Relaxed structures from a DFT study of CH3C(N)CO adsorbed on Cu(111)

They can include metastable forms and reference structures, such as a clean host or a free molecule. Learned potentials proposed many of the starting structures, and made any amorphous part.

A slab (C3Cu64H3NO), relaxed in rev-vdW-DF2 with the first 32 atoms held:
72
Lattice="10.2041 0 0 -5.102 8.837 0 0 0 25" pbc="T T F"
Cu 1.276 0.736 6
Cu 3.826 0.736 6
Cu 6.378 0.736 6
Cu 8.929 0.736 6
Cu 0 2.946 6
Cu 2.551 2.946 6
Cu 5.102 2.946 6
Cu 7.653 2.946 6
Cu -1.276 5.155 6
Cu 1.275 5.155 6
Cu 3.826 5.155 6
Cu 6.378 5.155 6
Cu -2.551 7.364 6
Cu 0 7.364 6
Cu 2.551 7.364 6
Cu 5.102 7.364 6
Cu 0 0 8.083
Cu 2.551 0 8.083
Cu 5.102 0 8.083
Cu 7.653 0 8.083
Cu -1.276 2.209 8.083
Cu 1.275 2.209 8.083
Cu 3.826 2.209 8.083
Cu 6.378 2.209 8.083
Cu -2.551 4.418 8.083
Cu 0 4.418 8.083
Cu 2.551 4.418 8.083
Cu 5.102 4.418 8.083
Cu -3.827 6.628 8.083
Cu -1.276 6.628 8.083
Cu 1.276 6.628 8.083
Cu 3.826 6.628 8.083
Cu -0.026 1.482 10.147
Cu 7.621 1.499 10.129
Cu -1.305 3.7 10.141
Cu 6.346 3.701 10.138
Cu -0.033 5.897 10.137
Cu 5.076 5.901 10.143
Cu 1.246 8.117 10.141
Cu 3.798 8.118 10.141
Cu 2.522 1.498 10.164
Cu 5.064 1.488 10.152
Cu 1.263 3.684 10.167
Cu 3.781 3.696 10.171
Cu -2.585 5.939 10.192
Cu 2.518 5.903 10.151
Cu -3.848 8.111 10.158
Cu -1.318 8.117 10.158
Cu 1.144 0.772 12.195
Cu 3.876 0.773 12.19
Cu 6.368 0.755 12.192
Cu 8.86 0.757 12.193
Cu -0.057 2.978 12.211
Cu 5.083 2.985 12.201
Cu 7.613 2.968 12.206
Cu -1.309 5.163 12.211
Cu 1.231 5.181 12.205
Cu 3.784 5.189 12.202
Cu 6.33 5.163 12.203
Cu -0.008 7.357 12.174
Cu 2.507 7.383 12.217
Cu 5.018 7.353 12.181
Cu 2.511 3 12.355
Cu -2.595 7.315 12.371
N 2.435 0.072 13.482
C 2.73 2.385 14.254
C 2.933 0.841 14.393
O 2.782 3.111 15.211
H -1.138 8.169 15.506
C 3.672 0.385 15.611
H 4.557 1.012 15.788
H 3.02 0.5 16.492

A slab (C3Cu64H3NO), relaxed in rev-vdW-DF2 with the first 32 atoms held:
72
Lattice="10.2041 0 0 -5.102 8.837 0 0 0 25" pbc="T T F"
Cu 1.276 0.736 6
Cu 3.826 0.736 6
Cu 6.378 0.736 6
Cu 8.929 0.736 6
Cu 0 2.946 6
Cu 2.551 2.946 6
Cu 5.102 2.946 6
Cu 7.653 2.946 6
Cu -1.276 5.155 6
Cu 1.275 5.155 6
Cu 3.826 5.155 6
Cu 6.378 5.155 6
Cu -2.551 7.364 6
Cu 0 7.364 6
Cu 2.551 7.364 6
Cu 5.102 7.364 6
Cu 0 0 8.083
Cu 2.551 0 8.083
Cu 5.102 0 8.083
Cu 7.653 0 8.083
Cu -1.276 2.209 8.083
Cu 1.275 2.209 8.083
Cu 3.826 2.209 8.083
Cu 6.378 2.209 8.083
Cu -2.551 4.418 8.083
Cu 0 4.418 8.083
Cu 2.551 4.418 8.083
Cu 5.102 4.418 8.083
Cu -3.827 6.628 8.083
Cu -1.276 6.628 8.083
Cu 1.276 6.628 8.083
Cu 3.826 6.628 8.083
Cu 7.619 1.488 10.142
Cu -1.302 3.706 10.142
Cu -0.033 5.908 10.14
Cu 2.525 5.905 10.149
Cu -3.848 8.123 10.138
Cu -1.31 8.119 10.14
Cu 1.235 8.115 10.13
Cu 3.795 8.116 10.142
Cu -0.028 1.491 10.152
Cu 2.517 1.507 10.173
Cu 5.069 1.497 10.153
Cu 1.263 3.691 10.166
Cu 3.791 3.695 10.163
Cu 6.347 3.708 10.153
Cu -2.61 5.897 10.19
Cu 5.079 5.9 10.164
Cu 3.778 0.735 12.21
Cu 6.351 0.736 12.193
Cu 1.226 0.75 12.205
Cu 8.891 0.754 12.215
Cu 5.085 2.876 12.199
Cu 7.659 2.945 12.178
Cu -0.049 2.964 12.2
Cu -1.305 5.177 12.206
Cu 1.212 5.188 12.206
Cu 3.731 5.258 12.19
Cu -2.581 7.399 12.207
Cu -0.045 7.388 12.206
Cu 2.492 7.415 12.193
Cu 5.073 7.431 12.178
Cu 2.484 2.943 12.351
Cu 6.388 5.228 12.366
N 5.06 4.341 13.476
C 2.899 3.472 14.243
C 4.112 4.438 14.357
O 2.256 3.143 15.205
H 4.854 6.16 15.392
C 4.111 5.365 15.534
H 3.112 5.798 15.692
H 4.359 4.791 16.442

A slab (C3Cu64H3NO), relaxed in rev-vdW-DF2 with the first 32 atoms held:
72
Lattice="10.2041 0 0 -5.102 8.837 0 0 0 25" pbc="T T F"
Cu 1.276 0.736 6
Cu 3.826 0.736 6
Cu 6.378 0.736 6
Cu 8.929 0.736 6
Cu 0 2.946 6
Cu 2.551 2.946 6
Cu 5.102 2.946 6
Cu 7.653 2.946 6
Cu -1.276 5.155 6
Cu 1.275 5.155 6
Cu 3.826 5.155 6
Cu 6.378 5.155 6
Cu -2.551 7.364 6
Cu 0 7.364 6
Cu 2.551 7.364 6
Cu 5.102 7.364 6
Cu 0 0 8.083
Cu 2.551 0 8.083
Cu 5.102 0 8.083
Cu 7.653 0 8.083
Cu -1.276 2.209 8.083
Cu 1.275 2.209 8.083
Cu 3.826 2.209 8.083
Cu 6.378 2.209 8.083
Cu -2.551 4.418 8.083
Cu 0 4.418 8.083
Cu 2.551 4.418 8.083
Cu 5.102 4.418 8.083
Cu -3.827 6.628 8.083
Cu -1.276 6.628 8.083
Cu 1.276 6.628 8.083
Cu 3.826 6.628 8.083
Cu 2.522 1.494 10.14
Cu 7.623 1.486 10.147
Cu 3.788 3.7 10.134
Cu 6.357 3.7 10.144
Cu -0.028 5.909 10.145
Cu 2.514 5.903 10.131
Cu 5.067 5.907 10.131
Cu 3.795 8.121 10.147
Cu -0.035 1.501 10.162
Cu 5.097 1.482 10.181
Cu -1.299 3.689 10.176
Cu 1.225 3.694 10.166
Cu -2.576 5.907 10.153
Cu -3.854 8.12 10.151
Cu -1.305 8.116 10.15
Cu 1.245 8.142 10.183
Cu 8.927 0.682 12.184
Cu 1.259 0.751 12.202
Cu 3.783 0.754 12.207
Cu 2.523 2.968 12.195
Cu 5.018 2.996 12.184
Cu 7.579 3.045 12.208
Cu -1.305 5.194 12.209
Cu 1.243 5.189 12.2
Cu 3.782 5.181 12.203
Cu 6.326 5.199 12.196
Cu 2.507 7.339 12.187
Cu -2.586 7.384 12.218
Cu -0.051 7.378 12.211
Cu 5.081 7.362 12.196
Cu 6.303 0.704 12.379
Cu -0.006 2.993 12.351
N 7.62 1.597 13.508
C -0.425 2.489 14.246
C 8.571 1.516 14.381
O 0.216 2.842 15.201
H 2.731 8.655 15.456
C 8.596 0.599 15.565
H 9.59 0.146 15.688
H 8.396 1.184 16.477

A slab (C3Cu64H3NO), relaxed in rev-vdW-DF2 with the first 32 atoms held:
72
Lattice="10.2041 0 0 -5.102 8.837 0 0 0 25" pbc="T T F"
Cu 1.276 0.736 6
Cu 3.826 0.736 6
Cu 6.378 0.736 6
Cu 8.929 0.736 6
Cu 0 2.946 6
Cu 2.551 2.946 6
Cu 5.102 2.946 6
Cu 7.653 2.946 6
Cu -1.276 5.155 6
Cu 1.275 5.155 6
Cu 3.826 5.155 6
Cu 6.378 5.155 6
Cu -2.551 7.364 6
Cu 0 7.364 6
Cu 2.551 7.364 6
Cu 5.102 7.364 6
Cu 0 0 8.083
Cu 2.551 0 8.083
Cu 5.102 0 8.083
Cu 7.653 0 8.083
Cu -1.276 2.209 8.083
Cu 1.275 2.209 8.083
Cu 3.826 2.209 8.083
Cu 6.378 2.209 8.083
Cu -2.551 4.418 8.083
Cu 0 4.418 8.083
Cu 2.551 4.418 8.083
Cu 5.102 4.418 8.083
Cu -3.827 6.628 8.083
Cu -1.276 6.628 8.083
Cu 1.276 6.628 8.083
Cu 3.826 6.628 8.083
Cu -0.021 1.491 10.144
Cu 7.615 1.491 10.134
Cu -1.311 3.697 10.131
Cu 3.798 3.699 10.145
Cu 6.34 3.694 10.131
Cu -2.583 5.912 10.147
Cu -3.857 8.114 10.147
Cu 1.247 8.122 10.14
Cu 2.527 1.48 10.176
Cu 5.052 1.485 10.166
Cu 1.25 3.698 10.153
Cu -0.028 5.911 10.151
Cu 2.521 5.907 10.15
Cu 5.071 5.933 10.183
Cu -1.311 8.129 10.162
Cu 3.822 8.11 10.181
Cu 1.201 0.836 12.208
Cu 6.349 0.759 12.195
Cu 8.844 0.787 12.184
Cu -0.052 2.99 12.196
Cu 2.521 2.985 12.209
Cu 5.069 2.979 12.2
Cu 7.608 2.972 12.203
Cu 6.333 5.13 12.187
Cu -1.296 5.152 12.196
Cu 1.24 5.175 12.218
Cu 3.775 5.169 12.211
Cu -2.552 7.31 12.185
Cu -0.017 7.38 12.202
Cu 2.507 7.382 12.207
Cu 3.82 0.784 12.351
Cu 5.026 7.332 12.379
N -3.86 8.225 13.507
C 3.399 0.282 14.247
C -2.909 8.144 14.381
O 4.039 0.637 15.202
H -3.625 6.425 15.438
C -2.887 7.227 15.565
H -1.883 6.804 15.715
H -3.129 7.807 16.471
